Relaxed surfaces of LuBi (P63/mmc)

Miller indices refer to the conventional cell with roughly a = 4.3 Å, c = 7.4 Å. A slab's termination, or an adsorbate's site, needn't be the most stable one. Unless it was free, the lattice is the bulk crystal's, which may come from another functional.

A (10-10) slab (4 Bi and 4 Lu atoms), relaxed in RPBE:
8
Lattice="4.4645 0 0 0 7.4319 0 0 0 21.684" pbc="T T F"
Bi 0 5.574 7.651
Lu 2.232 3.886 9.049
Lu 2.232 7.262 9.049
Bi 0 1.858 9.932
Bi 2.232 5.574 11.752
Lu 0 0.17 12.635
Lu 0 3.546 12.635
Bi 2.232 1.858 14.033

A (10-10) slab with N added as an adsorbate (8 Bi, 8 Lu and 1 N atoms), relaxed in RPBE with the first 8 atoms held:
17
Lattice="4.4645 7.4319 0 -4.4645 7.4319 0 0 0 21.684" pbc="T T F"
Bi 0 5.574 6.401
Bi 0 13.006 6.401
Lu -2.232 3.886 7.799
Lu 2.232 3.886 7.799
Lu -2.232 7.262 7.799
Lu 2.232 7.262 7.799
Bi 0 1.858 8.682
Bi 0 9.29 8.682
Bi -2.234 5.575 10.495
Bi 2.234 5.575 10.495
Lu 0 0.134 11.393
Lu 0 3.586 11.387
Lu 0 7.568 11.351
Lu 0 11.01 11.352
N 0 1.862 12.513
Bi -2.008 9.289 13.177
Bi 2.008 9.289 13.177

A (10-10) slab (8 Bi and 8 Lu atoms), relaxed in RPBE with the first 8 atoms held:
16
Lattice="4.4645 7.4319 0 -4.4645 7.4319 0 0 0 21.684" pbc="T T F"
Bi 0 5.574 6.401
Bi 0 13.006 6.401
Lu -2.232 3.886 7.799
Lu 2.232 3.886 7.799
Lu -2.232 7.262 7.799
Lu 2.232 7.262 7.799
Bi 0 1.858 8.682
Bi 0 9.29 8.682
Bi -2.207 5.568 10.495
Bi 2.257 5.579 10.495
Lu 0.034 0.169 11.382
Lu 0.034 3.547 11.382
Lu 0.02 7.6 11.383
Lu 0.02 10.979 11.383
Bi -2.205 9.289 12.802
Bi 2.26 9.289 12.762
